Relaxed structures from a DFT study of Al at the coincidence interface of Cu(111) with Mo(110)

They can include metastable forms and reference structures, such as a clean host or a free molecule. Learned potentials proposed many of the starting structures, and made any amorphous part.

A periodic cell (AlCu119Mo64), relaxed in r2SCAN with the first 36 atoms held:
184
Lattice="0 8.7579 0 -12.641 0 0 0 0.8356 21.565" pbc="T T T"
Mo -6.315 2.21 18.606
Mo -3.156 2.21 18.606
Mo -12.635 2.297 18.583
Mo -9.477 2.297 18.583
Mo -7.895 4.444 18.608
Mo -4.735 4.381 18.596
Mo -1.576 4.444 18.608
Mo -11.056 4.502 18.569
Mo -6.315 6.589 18.606
Mo -3.156 6.589 18.606
Mo -12.635 6.676 18.583
Mo -9.477 6.676 18.583
Mo -7.895 8.823 18.608
Mo -4.735 8.76 18.596
Mo -1.576 8.823 18.608
Mo -11.056 8.881 18.569
Cu -12.337 0.943 20.82
Cu -9.775 0.943 20.82
Cu -4.735 1.408 20.832
Cu -11.056 3.079 20.787
Cu -12.337 5.322 20.82
Cu -9.775 5.322 20.82
Cu -4.735 5.787 20.832
Cu -11.056 7.458 20.787
Cu -7.267 1.236 20.907
Cu -2.204 1.236 20.907
Cu -8.517 3.266 20.888
Cu -0.954 3.266 20.888
Cu -6.01 3.55 20.863
Cu -3.46 3.55 20.863
Cu -7.267 5.615 20.907
Cu -2.204 5.615 20.907
Cu -8.517 7.645 20.888
Cu -0.954 7.645 20.888
Cu -6.01 7.929 20.863
Cu -3.46 7.929 20.863
Cu -12.325 1.747 1.344
Cu -9.784 1.747 1.345
Cu -11.055 3.922 1.327
Cu -12.325 6.127 1.343
Cu -9.784 6.127 1.344
Cu -11.054 8.301 1.327
Cu -7.237 1.848 1.4
Cu -2.232 1.847 1.4
Cu -4.735 1.898 1.387
Cu -8.509 3.982 1.376
Cu -0.96 3.982 1.374
Cu -5.982 4.075 1.397
Cu -3.488 4.075 1.397
Cu -7.238 6.227 1.4
Cu -2.231 6.226 1.399
Cu -4.735 6.278 1.388
Cu -8.508 8.361 1.377
Cu -0.96 8.36 1.375
Cu -5.981 8.454 1.399
Cu -3.488 8.453 1.399
Cu -11.054 1.063 3.398
Cu -8.52 1.089 3.428
Cu -0.946 1.087 3.429
Cu -12.319 3.259 3.405
Cu -9.789 3.26 3.404
Cu -11.054 5.442 3.396
Cu -8.522 5.469 3.425
Cu -0.944 5.467 3.427
Cu -12.318 7.639 3.404
Cu -9.789 7.64 3.404
Cu -5.989 1.124 3.47
Cu -3.476 1.124 3.471
Cu -7.253 3.301 3.452
Cu -4.733 3.318 3.469
Cu -2.213 3.3 3.454
Cu -5.99 5.505 3.467
Cu -3.475 5.504 3.468
Cu -7.252 7.679 3.455
Cu -4.732 7.697 3.475
Cu -2.213 7.678 3.456
Cu -12.306 0.349 5.472
Cu -9.792 0.349 5.472
Cu -7.26 0.381 5.515
Cu -4.727 0.404 5.544
Cu -2.195 0.381 5.514
Cu -11.05 2.534 5.469
Cu -8.529 2.55 5.486
Cu -5.993 2.589 5.53
Cu -3.462 2.589 5.53
Cu -0.928 2.551 5.485
Cu -12.305 4.727 5.469
Cu -9.794 4.727 5.47
Cu -7.265 4.763 5.508
Cu -4.727 4.786 5.534
Cu -2.191 4.764 5.507
Cu -11.049 6.913 5.467
Cu -8.531 6.931 5.485
Cu -0.925 6.931 5.484
Cu -5.992 6.966 5.537
Cu -3.462 6.967 5.537
Cu -12.292 1.777 7.547
Cu -9.802 1.777 7.545
Cu -8.55 4.004 7.539
Cu -0.904 4.003 7.541
Cu -12.291 6.156 7.545
Cu -9.803 6.156 7.542
Cu -8.548 8.382 7.542
Cu -0.905 8.382 7.544
Cu -7.278 1.863 7.564
Cu -4.727 1.921 7.606
Cu -2.175 1.862 7.566
Cu -11.047 3.954 7.554
Cu -6.009 4.101 7.58
Cu -3.445 4.101 7.581
Cu -2.174 6.25 7.564
Cu -7.279 6.25 7.562
Cu -4.727 6.3 7.614
Cu -11.047 8.333 7.556
Cu -5.998 8.475 7.597
Cu -3.456 8.475 7.598
Cu -8.515 1.076 9.605
Cu -0.937 1.073 9.608
Cu -9.776 3.138 9.649
Cu -7.274 3.416 9.624
Cu -2.178 3.413 9.623
Cu -0.931 5.447 9.602
Cu -8.521 5.452 9.599
Cu -9.772 7.519 9.648
Cu -7.27 7.8 9.622
Cu -2.182 7.797 9.622
Cu -11.047 0.9 9.68
Cu -6.006 1.341 9.686
Cu -3.444 1.339 9.686
Cu -12.318 3.136 9.651
Al -4.725 3.607 9.702
Cu -11.046 5.28 9.68
Cu -6.02 5.743 9.691
Cu -3.43 5.742 9.692
Cu -12.322 7.516 9.652
Cu -4.725 7.964 9.719
Mo -7.883 2.229 11.909
Mo -1.563 2.234 11.911
Mo -11.043 2.296 11.919
Mo -6.31 4.388 11.944
Mo -3.135 4.39 11.945
Mo -12.626 4.472 11.907
Mo -9.458 4.469 11.905
Mo -7.891 6.617 11.903
Mo -4.725 6.558 11.941
Mo -1.554 6.622 11.904
Mo -11.042 6.673 11.918
Mo -12.62 8.85 11.911
Mo -9.465 8.846 11.909
Mo -6.307 8.757 11.928
Mo -3.14 8.76 11.929
Mo -4.725 2.174 11.97
Mo -12.63 2.267 14.129
Mo -9.468 2.266 14.13
Mo -7.888 4.432 14.136
Mo -1.569 4.434 14.136
Mo -11.049 4.465 14.129
Mo -12.629 6.645 14.13
Mo -9.467 6.644 14.131
Mo -6.31 6.6 14.148
Mo -3.147 6.6 14.148
Mo -11.049 8.844 14.13
Mo -7.889 8.808 14.137
Mo -1.568 8.809 14.136
Mo -6.313 2.214 14.153
Mo -3.144 2.215 14.154
Mo -4.729 4.402 14.159
Mo -4.729 8.772 14.153
Mo -7.89 2.249 16.38
Mo -4.729 2.213 16.388
Mo -1.569 2.25 16.381
Mo -11.05 2.282 16.366
Mo -6.311 4.414 16.387
Mo -3.148 4.415 16.388
Mo -12.631 4.463 16.371
Mo -9.469 4.462 16.371
Mo -7.889 6.627 16.38
Mo -4.729 6.593 16.39
Mo -1.57 6.629 16.38
Mo -11.05 6.662 16.366
Mo -12.631 8.842 16.37
Mo -9.469 8.841 16.37
Mo -6.31 8.792 16.388
Mo -3.148 8.793 16.389

A periodic cell (AlCu119Mo64), relaxed in r2SCAN with the first 36 atoms held:
184
Lattice="0 8.7579 0 -12.641 0 0 0 0.8356 21.565" pbc="T T T"
Mo -6.315 2.21 18.606
Mo -3.156 2.21 18.606
Mo -12.635 2.297 18.583
Mo -9.477 2.297 18.583
Mo -7.895 4.444 18.608
Mo -4.735 4.381 18.596
Mo -1.576 4.444 18.608
Mo -11.056 4.502 18.569
Mo -6.315 6.589 18.606
Mo -3.156 6.589 18.606
Mo -12.635 6.676 18.583
Mo -9.477 6.676 18.583
Mo -7.895 8.823 18.608
Mo -4.735 8.76 18.596
Mo -1.576 8.823 18.608
Mo -11.056 8.881 18.569
Cu -12.337 0.943 20.82
Cu -9.775 0.943 20.82
Cu -4.735 1.408 20.832
Cu -11.056 3.079 20.787
Cu -12.337 5.322 20.82
Cu -9.775 5.322 20.82
Cu -4.735 5.787 20.832
Cu -11.056 7.458 20.787
Cu -7.267 1.236 20.907
Cu -2.204 1.236 20.907
Cu -8.517 3.266 20.888
Cu -0.954 3.266 20.888
Cu -6.01 3.55 20.863
Cu -3.46 3.55 20.863
Cu -7.267 5.615 20.907
Cu -2.204 5.615 20.907
Cu -8.517 7.645 20.888
Cu -0.954 7.645 20.888
Cu -6.01 7.929 20.863
Cu -3.46 7.929 20.863
Cu -12.316 1.747 1.343
Cu -9.775 1.747 1.344
Cu -11.045 3.922 1.326
Cu -12.316 6.126 1.343
Cu -9.774 6.127 1.344
Cu -11.046 8.301 1.327
Cu -7.228 1.848 1.399
Cu -2.222 1.848 1.4
Cu -4.725 1.899 1.387
Cu -8.499 3.982 1.375
Cu -0.95 3.982 1.374
Cu -5.971 4.076 1.397
Cu -3.478 4.076 1.399
Cu -7.227 6.227 1.4
Cu -2.222 6.226 1.402
Cu -4.724 6.277 1.389
Cu -8.499 8.361 1.376
Cu -0.95 8.361 1.375
Cu -5.971 8.454 1.397
Cu -3.478 8.454 1.399
Cu -11.036 1.063 3.397
Cu -8.502 1.089 3.426
Cu -0.927 1.089 3.428
Cu -12.299 3.26 3.403
Cu -9.77 3.261 3.403
Cu -11.034 5.443 3.395
Cu -8.502 5.47 3.426
Cu -0.927 5.467 3.429
Cu -12.3 7.637 3.405
Cu -9.77 7.64 3.405
Cu -5.971 1.126 3.466
Cu -3.457 1.126 3.467
Cu -7.235 3.302 3.451
Cu -4.714 3.32 3.471
Cu -2.194 3.302 3.454
Cu -5.97 5.504 3.47
Cu -3.457 5.504 3.474
Cu -7.233 7.68 3.454
Cu -4.714 7.697 3.473
Cu -2.195 7.679 3.458
Cu -12.278 0.348 5.469
Cu -9.764 0.348 5.473
Cu -7.234 0.381 5.511
Cu -4.701 0.406 5.536
Cu -2.168 0.386 5.512
Cu -11.019 2.534 5.465
Cu -8.503 2.55 5.485
Cu -5.969 2.59 5.528
Cu -3.435 2.592 5.529
Cu -0.897 2.555 5.482
Cu -12.274 4.729 5.466
Cu -9.763 4.728 5.471
Cu -7.235 4.76 5.511
Cu -4.7 4.784 5.545
Cu -2.167 4.763 5.516
Cu -11.019 6.914 5.468
Cu -8.501 6.93 5.487
Cu -0.901 6.931 5.488
Cu -5.965 6.966 5.536
Cu -3.435 6.969 5.538
Cu -12.249 1.782 7.536
Cu -9.761 1.773 7.548
Cu -8.51 3.997 7.543
Cu -0.864 4.019 7.537
Cu -12.25 6.162 7.539
Cu -9.76 6.153 7.549
Cu -8.508 8.375 7.545
Cu -0.868 8.386 7.542
Cu -7.244 1.86 7.561
Cu -4.702 1.925 7.593
Cu -2.135 1.881 7.56
Cu -11.003 3.955 7.551
Cu -5.967 4.097 7.592
Cu -3.42 4.102 7.602
Cu -7.242 6.236 7.564
Cu -4.692 6.299 7.613
Cu -2.147 6.253 7.573
Cu -11.005 8.334 7.553
Cu -5.968 8.471 7.591
Cu -3.422 8.48 7.596
Cu -8.469 1.043 9.613
Cu -0.877 1.099 9.601
Cu -12.268 3.158 9.632
Cu -7.22 3.386 9.614
Cu -2.117 3.465 9.632
Cu -8.468 5.423 9.614
Cu -0.88 5.493 9.598
Cu -12.275 7.543 9.639
Cu -7.217 7.766 9.619
Cu -2.144 7.815 9.637
Cu -10.998 0.904 9.677
Cu -5.969 1.334 9.677
Al -3.4 1.386 9.684
Cu -9.726 3.123 9.658
Cu -4.69 3.595 9.725
Cu -11.003 5.284 9.677
Cu -5.965 5.71 9.677
Cu -3.403 5.742 9.697
Cu -9.727 7.5 9.658
Cu -4.69 7.953 9.713
Mo -7.896 2.247 11.904
Mo -1.581 2.233 11.913
Mo -11.062 2.295 11.914
Mo -6.328 4.396 11.925
Mo -3.162 4.381 11.932
Mo -12.633 4.463 11.902
Mo -9.478 4.471 11.912
Mo -7.9 6.623 11.907
Mo -4.741 6.558 11.943
Mo -1.573 6.6 11.909
Mo -11.054 6.674 11.918
Mo -12.638 8.838 11.91
Mo -6.315 8.765 11.93
Mo -9.475 8.851 11.912
Mo -4.756 2.186 11.967
Mo -3.159 8.754 11.96
Mo -6.32 2.224 14.147
Mo -9.478 2.267 14.13
Mo 0 2.263 14.127
Mo -7.899 4.435 14.137
Mo -1.577 4.428 14.137
Mo -11.059 4.464 14.128
Mo -12.639 6.64 14.129
Mo -9.477 6.646 14.132
Mo -6.319 6.6 14.146
Mo -3.157 6.591 14.149
Mo -11.059 8.844 14.127
Mo -7.899 8.814 14.135
Mo -1.574 8.804 14.144
Mo -3.155 2.22 14.156
Mo -4.739 4.403 14.155
Mo -4.742 8.773 14.161
Mo -4.736 2.215 16.389
Mo -1.575 2.248 16.382
Mo -11.056 2.282 16.365
Mo -7.896 2.25 16.381
Mo -6.316 4.415 16.386
Mo -3.153 4.414 16.39
Mo -12.637 4.461 16.37
Mo -9.475 4.463 16.371
Mo -7.896 6.629 16.38
Mo -4.735 6.593 16.39
Mo -1.574 6.626 16.383
Mo -11.056 6.661 16.365
Mo -12.636 8.84 16.37
Mo -9.475 8.841 16.371
Mo -6.317 8.794 16.386
Mo -3.154 8.791 16.388

A periodic cell (AlCu119Mo64), relaxed in r2SCAN with the first 36 atoms held:
184
Lattice="0 8.7579 0 -12.641 0 0 0 0.8356 21.565" pbc="T T T"
Mo -6.315 2.21 18.606
Mo -3.156 2.21 18.606
Mo -12.635 2.297 18.583
Mo -9.477 2.297 18.583
Mo -7.895 4.444 18.608
Mo -4.735 4.381 18.596
Mo -1.576 4.444 18.608
Mo -11.056 4.502 18.569
Mo -6.315 6.589 18.606
Mo -3.156 6.589 18.606
Mo -12.635 6.676 18.583
Mo -9.477 6.676 18.583
Mo -7.895 8.823 18.608
Mo -4.735 8.76 18.596
Mo -1.576 8.823 18.608
Mo -11.056 8.881 18.569
Cu -12.337 0.943 20.82
Cu -9.775 0.943 20.82
Cu -4.735 1.408 20.832
Cu -11.056 3.079 20.787
Cu -12.337 5.322 20.82
Cu -9.775 5.322 20.82
Cu -4.735 5.787 20.832
Cu -11.056 7.458 20.787
Cu -7.267 1.236 20.907
Cu -2.204 1.236 20.907
Cu -8.517 3.266 20.888
Cu -0.954 3.266 20.888
Cu -6.01 3.55 20.863
Cu -3.46 3.55 20.863
Cu -7.267 5.615 20.907
Cu -2.204 5.615 20.907
Cu -8.517 7.645 20.888
Cu -0.954 7.645 20.888
Cu -6.01 7.929 20.863
Cu -3.46 7.929 20.863
Cu -12.325 1.737 1.341
Cu -9.783 1.737 1.342
Cu -11.054 3.91 1.325
Cu -12.324 6.115 1.342
Cu -9.783 6.115 1.344
Cu -11.054 8.289 1.324
Cu -7.236 1.839 1.401
Cu -2.231 1.839 1.4
Cu -4.734 1.89 1.389
Cu -8.508 3.972 1.375
Cu -0.959 3.973 1.374
Cu -5.979 4.067 1.399
Cu -3.488 4.067 1.399
Cu -7.237 6.218 1.402
Cu -2.231 6.218 1.401
Cu -4.734 6.27 1.39
Cu -8.508 8.351 1.375
Cu -5.981 8.446 1.4
Cu -3.487 8.445 1.4
Cu -0.959 8.351 1.374
Cu -11.053 1.044 3.391
Cu -8.52 1.073 3.425
Cu -0.944 1.072 3.426
Cu -12.318 3.241 3.402
Cu -9.788 3.242 3.401
Cu -11.053 5.421 3.397
Cu -8.52 5.451 3.428
Cu -0.943 5.45 3.429
Cu -12.317 7.619 3.402
Cu -9.789 7.619 3.402
Cu -5.989 1.111 3.47
Cu -3.474 1.111 3.471
Cu -7.251 3.287 3.453
Cu -4.731 3.304 3.474
Cu -2.212 3.286 3.454
Cu -5.989 5.491 3.471
Cu -3.474 5.49 3.472
Cu -7.254 7.665 3.457
Cu -4.731 7.684 3.474
Cu -2.21 7.664 3.458
Cu -12.304 0.32 5.463
Cu -9.791 0.319 5.464
Cu -7.262 0.362 5.513
Cu -4.726 0.39 5.541
Cu -2.191 0.364 5.513
Cu -11.047 2.506 5.461
Cu -8.525 2.528 5.482
Cu -0.927 2.529 5.481
Cu -5.991 2.571 5.534
Cu -3.46 2.573 5.534
Cu -12.304 4.698 5.473
Cu -9.789 4.698 5.473
Cu -7.26 4.741 5.514
Cu -2.191 4.742 5.514
Cu -4.725 4.769 5.539
Cu -11.047 6.878 5.466
Cu -8.53 6.904 5.488
Cu -0.922 6.906 5.488
Cu -5.992 6.95 5.535
Cu -3.459 6.951 5.534
Cu -12.297 1.746 7.532
Cu -9.791 1.745 7.532
Cu -8.538 3.969 7.544
Cu -0.909 3.97 7.546
Cu -11.044 8.287 7.542
Cu -8.537 8.349 7.542
Cu -0.911 8.35 7.543
Cu -7.266 1.841 7.564
Cu -2.182 1.841 7.566
Cu -4.724 1.906 7.605
Cu -11.044 3.922 7.556
Cu -5.992 4.08 7.592
Cu -3.456 4.08 7.593
Cu -12.294 6.117 7.553
Cu -9.794 6.117 7.551
Cu -7.269 6.218 7.566
Cu -2.179 6.219 7.568
Cu -4.725 6.285 7.606
Cu -5.994 8.457 7.591
Cu -3.456 8.457 7.592
Cu -8.482 1.033 9.611
Cu -0.963 1.033 9.613
Cu -7.245 3.372 9.618
Cu -2.2 3.372 9.62
Cu -8.49 5.406 9.608
Cu -0.957 5.406 9.611
Cu -7.239 7.754 9.617
Cu -2.207 7.754 9.617
Al -11.044 0.853 9.674
Cu -5.986 1.319 9.68
Cu -3.458 1.319 9.68
Cu -12.331 3.114 9.656
Cu -9.757 3.114 9.654
Cu -4.721 3.56 9.711
Cu -11.044 5.255 9.686
Cu -5.99 5.695 9.68
Cu -3.455 5.695 9.68
Cu -12.341 7.472 9.664
Cu -9.747 7.472 9.662
Cu -4.722 7.939 9.712
Mo -7.887 2.244 11.909
Mo -4.723 2.185 11.945
Mo -1.557 2.247 11.912
Mo -11.043 2.303 11.948
Mo -6.302 4.388 11.928
Mo -3.144 4.39 11.93
Mo -12.623 4.478 11.91
Mo -9.464 4.476 11.908
Mo -7.881 6.614 11.902
Mo -4.723 6.565 11.944
Mo -1.564 6.618 11.904
Mo -11.043 6.68 11.918
Mo -12.63 8.847 11.93
Mo -9.457 8.847 11.928
Mo -6.308 8.766 11.926
Mo -3.138 8.769 11.927
Mo -6.31 2.222 14.143
Mo -3.147 2.222 14.144
Mo -12.634 2.274 14.141
Mo -9.465 2.272 14.142
Mo -7.889 4.436 14.136
Mo -4.729 4.402 14.149
Mo -1.569 4.437 14.137
Mo -11.049 4.474 14.135
Mo -12.631 6.646 14.135
Mo -9.466 6.645 14.135
Mo -6.309 6.601 14.144
Mo -3.148 6.601 14.145
Mo -11.049 8.843 14.142
Mo -7.888 8.812 14.136
Mo -4.729 8.781 14.148
Mo -1.569 8.813 14.136
Mo -4.73 2.216 16.386
Mo -11.05 2.285 16.368
Mo -7.89 2.25 16.38
Mo -1.569 2.251 16.381
Mo -6.31 4.415 16.384
Mo -3.149 4.416 16.386
Mo -12.631 4.465 16.374
Mo -9.469 4.465 16.374
Mo -7.889 6.629 16.38
Mo -4.73 6.594 16.386
Mo -1.57 6.63 16.381
Mo -11.05 6.663 16.37
Mo -12.632 8.843 16.373
Mo -9.468 8.842 16.373
Mo -6.31 8.794 16.384
Mo -3.15 8.795 16.386

A periodic cell (AlCu119Mo64), relaxed in r2SCAN with the first 36 atoms held:
184
Lattice="0 8.7579 0 -12.641 0 0 0 0.8356 21.565" pbc="T T T"
Mo -6.315 2.21 18.606
Mo -3.156 2.21 18.606
Mo -12.635 2.297 18.583
Mo -9.477 2.297 18.583
Mo -7.895 4.444 18.608
Mo -4.735 4.381 18.596
Mo -1.576 4.444 18.608
Mo -11.056 4.502 18.569
Mo -6.315 6.589 18.606
Mo -3.156 6.589 18.606
Mo -12.635 6.676 18.583
Mo -9.477 6.676 18.583
Mo -7.895 8.823 18.608
Mo -4.735 8.76 18.596
Mo -1.576 8.823 18.608
Mo -11.056 8.881 18.569
Cu -12.337 0.943 20.82
Cu -9.775 0.943 20.82
Cu -4.735 1.408 20.832
Cu -11.056 3.079 20.787
Cu -12.337 5.322 20.82
Cu -9.775 5.322 20.82
Cu -4.735 5.787 20.832
Cu -11.056 7.458 20.787
Cu -7.267 1.236 20.907
Cu -2.204 1.236 20.907
Cu -8.517 3.266 20.888
Cu -0.954 3.266 20.888
Cu -6.01 3.55 20.863
Cu -3.46 3.55 20.863
Cu -7.267 5.615 20.907
Cu -2.204 5.615 20.907
Cu -8.517 7.645 20.888
Cu -0.954 7.645 20.888
Cu -6.01 7.929 20.863
Cu -3.46 7.929 20.863
Cu -12.331 1.737 1.341
Cu -9.791 1.738 1.344
Cu -11.06 3.912 1.325
Cu -12.331 6.116 1.341
Cu -9.79 6.118 1.344
Cu -11.061 8.29 1.327
Cu -7.246 1.841 1.403
Cu -2.239 1.839 1.398
Cu -4.743 1.891 1.389
Cu -8.516 3.974 1.377
Cu -0.967 3.972 1.371
Cu -5.989 4.068 1.401
Cu -3.497 4.067 1.397
Cu -7.244 6.221 1.402
Cu -2.239 6.219 1.398
Cu -4.743 6.271 1.388
Cu -8.516 8.354 1.378
Cu -5.989 8.447 1.401
Cu -3.496 8.447 1.398
Cu -0.966 8.351 1.373
Cu -11.068 1.045 3.396
Cu -8.536 1.076 3.431
Cu -0.958 1.071 3.423
Cu -12.332 3.243 3.398
Cu -9.803 3.245 3.403
Cu -11.067 5.426 3.395
Cu -8.533 5.457 3.427
Cu -0.959 5.451 3.423
Cu -12.331 7.62 3.403
Cu -9.803 7.623 3.406
Cu -6.004 1.114 3.472
Cu -3.488 1.112 3.47
Cu -7.267 3.289 3.457
Cu -4.747 3.306 3.474
Cu -2.227 3.286 3.45
Cu -6.003 5.493 3.472
Cu -3.491 5.492 3.468
Cu -7.267 7.669 3.458
Cu -4.746 7.686 3.474
Cu -2.226 7.664 3.454
Cu -12.325 0.317 5.468
Cu -9.815 0.324 5.475
Cu -7.282 0.368 5.517
Cu -4.747 0.392 5.54
Cu -2.211 0.361 5.51
Cu -11.07 2.507 5.462
Cu -8.551 2.534 5.49
Cu -0.946 2.526 5.474
Cu -6.014 2.576 5.537
Cu -3.481 2.572 5.532
Cu -12.325 4.702 5.463
Cu -9.809 4.706 5.468
Cu -7.281 4.747 5.516
Cu -2.216 4.741 5.503
Cu -4.748 4.771 5.54
Cu -11.068 6.887 5.471
Cu -8.549 6.913 5.491
Cu -0.946 6.902 5.484
Cu -6.012 6.955 5.535
Cu -3.48 6.951 5.533
Cu -12.324 1.732 7.537
Cu -9.823 1.75 7.544
Cu -11.069 3.926 7.541
Cu -8.566 3.985 7.545
Cu -0.94 3.97 7.528
Cu -12.321 6.124 7.548
Cu -9.822 6.131 7.546
Cu -0.938 8.338 7.543
Cu -8.567 8.362 7.547
Cu -2.209 1.833 7.561
Cu -7.296 1.853 7.569
Cu -4.754 1.907 7.606
Cu -6.022 4.086 7.595
Cu -3.486 4.075 7.588
Cu -7.293 6.233 7.568
Cu -2.207 6.207 7.563
Cu -4.754 6.288 7.607
Cu -11.072 8.3 7.564
Cu -6.022 8.466 7.595
Cu -3.482 8.453 7.59
Cu -1.006 0.993 9.614
Cu -8.532 1.058 9.604
Cu -9.78 3.122 9.649
Cu -7.28 3.404 9.627
Cu -2.249 3.357 9.614
Cu -8.534 5.436 9.604
Cu -0.982 5.399 9.618
Cu -9.789 7.502 9.649
Cu -2.248 7.72 9.611
Cu -7.282 7.781 9.627
Cu -11.074 0.869 9.695
Cu -6.028 1.335 9.689
Cu -3.496 1.304 9.669
Al -12.363 3.078 9.656
Cu -4.761 3.561 9.712
Cu -11.068 5.268 9.677
Cu -6.027 5.714 9.687
Cu -3.489 5.674 9.67
Cu -12.364 7.479 9.664
Cu -4.757 7.938 9.711
Mo -7.878 2.23 11.906
Mo -4.709 2.185 11.941
Mo -1.547 2.244 11.914
Mo -11.015 2.296 11.946
Mo -6.297 4.386 11.932
Mo -3.132 4.399 11.931
Mo -12.614 4.482 11.943
Mo -9.458 4.471 11.911
Mo -7.874 6.61 11.907
Mo -4.715 6.564 11.944
Mo -1.553 6.636 11.905
Mo -11.034 6.679 11.916
Mo -9.448 8.839 11.906
Mo -6.293 8.764 11.932
Mo -3.133 8.774 11.922
Mo -12.609 8.858 11.912
Mo -6.304 2.22 14.144
Mo -3.141 2.224 14.142
Mo -12.626 2.268 14.143
Mo -9.46 2.265 14.135
Mo -7.883 4.432 14.136
Mo -4.722 4.402 14.148
Mo -1.567 4.442 14.144
Mo -11.04 4.472 14.142
Mo -9.462 6.646 14.132
Mo -6.304 6.6 14.145
Mo -3.142 6.607 14.145
Mo -12.625 6.656 14.135
Mo -11.042 8.844 14.135
Mo -7.881 8.81 14.137
Mo -4.722 8.781 14.149
Mo -1.563 8.816 14.137
Mo -7.885 2.249 16.38
Mo -4.726 2.217 16.386
Mo -11.046 2.284 16.369
Mo -1.567 2.252 16.382
Mo -6.307 4.415 16.385
Mo -3.145 4.418 16.385
Mo -12.628 4.466 16.373
Mo -9.466 4.463 16.371
Mo -7.886 6.628 16.38
Mo -4.726 6.595 16.386
Mo -1.566 6.633 16.383
Mo -11.046 6.665 16.37
Mo -12.628 8.844 16.375
Mo -9.464 8.841 16.372
Mo -6.306 8.794 16.385
Mo -3.146 8.797 16.385
